Relaxed crystal structures

YFe2Al10 (Cmcm), relaxed in LDA:
{"group": "Cmcm", "cell": {"a": 8.777, "b": 9.974, "c": 8.815}, "sites": [["Y", "4c", 0, 0.1256, 0.25], ["Fe", "8d", 0.25, 0.25, 0], ["Al", "8e", 0.2274, 0, 0], ["Al", "8f", 0, 0.158, 0.5967], ["Al", "8f", 0, 0.374, 0.0492], ["Al", "8g", 0.1515, 0.6294, 0.25], ["Al", "8g", 0.2254, 0.3592, 0.25]]}

FeAl3Si2 (I4cm), relaxed in r2SCAN:
{"group": "I4cm", "cell": {"a": 6.017, "c": 9.469}, "sites": [["Fe", "4a", 0, 0, 0.25], ["Al", "4a", 0, 0, -0.0069], ["Al", "8c", 0.1622, 0.6622, 0.141], ["Si", "8c", 0.1463, 0.6463, 0.8492]]}

FeNiAl5 (Amm2), relaxed in r2SCAN:
{"group": "Amm2", "cell": {"a": 7.598, "b": 7.631, "c": 13.252}, "sites": [["Fe", "2a", 0, 0, 0], ["Fe", "2b", 0.5, 0, 0.3331], ["Fe", "4d", 0, 0.1907, 0.7305], ["Ni", "2a", 0, 0, 0.5417], ["Ni", "2b", 0.5, 0, 0.7949], ["Ni", "4e", 0.5, 0.1864, 0.6037], ["Al", "2a", 0, 0, 0.1993], ["Al", "2b", 0.5, 0, 0.1395], ["Al", "4c", 0.1852, 0, 0.8598], ["Al", "4c", 0.2468, 0, 0.6684], ["Al", "4c", 0.3084, 0, 0.4721], ["Al", "4d", 0, 0.2088, 0.4033], ["Al", "4e", 0.5, 0.2074, 0.9318], ["Al", "8f", 0.1898, 0.2049, 0.0718], ["Al", "8f", 0.3021, 0.2045, 0.2665]]}

FeNiAl5 (Cmcm), relaxed in r2SCAN:
{"group": "Cmcm", "cell": {"a": 7.642, "b": 13.28, "c": 7.524}, "sites": [["Ni", "4c", 0, 0.6669, 0.25], ["Ni", "4c", 0, 0.1279, 0.25], ["Fe", "8g", 0.1886, 0.9369, 0.25], ["Al", "4a", 0, 0, 0], ["Al", "4c", 0, 0.4646, 0.25], ["Al", "8g", 0.2009, 0.2678, 0.25], ["Al", "8f", 0, 0.1907, 0.934], ["Al", "16h", 0.2926, 0.9048, 0.9411]]}

FeAl4Si (I4/mcm), relaxed in r2SCAN:
{"group": "I4/mcm", "cell": {"a": 6.287, "c": 9.068}, "sites": [["Fe", "4a", 0, 0, 0.25], ["Si", "4c", 0, 0, 0], ["Al", "16l", 0.1558, 0.6558, 0.1448]]}
